Relaxed structures from a DFT study of a free-standing 0.44 nm diameter [111] nanowire of Pt (Fm-3m); 7 atoms per repeat

They can include metastable forms, forms that only their symmetry keeps from distorting, and reference structures, such as a clean host or a free molecule. Many lattices were held, and may come from another functional.

A wire (7 Pt atoms), relaxed in PBEsol:
7
Lattice="6.7847 0 0 0 14.2 0 0 -7.1 12.2976" pbc="T F F"
Pt 2.25 2.815 4.876
Pt 4.535 4.285 4.876
Pt 4.535 2.08 6.149
Pt 0 3.55 6.149
Pt 2.25 5.02 6.149
Pt 2.25 2.815 7.422
Pt 4.535 4.285 7.421

A wire (7 Pt atoms, net moment 6.1 μB), relaxed in PBEsol:
7
Lattice="6.7847 0 0 0 14.2 0 0 -7.1 12.2976" pbc="T F F"
Pt 2.275 2.81 4.867
Pt 4.51 4.29 4.867
Pt 4.51 2.07 6.149
Pt 0 3.55 6.149
Pt 2.275 5.03 6.149
Pt 2.275 2.81 7.431
Pt 4.51 4.29 7.431
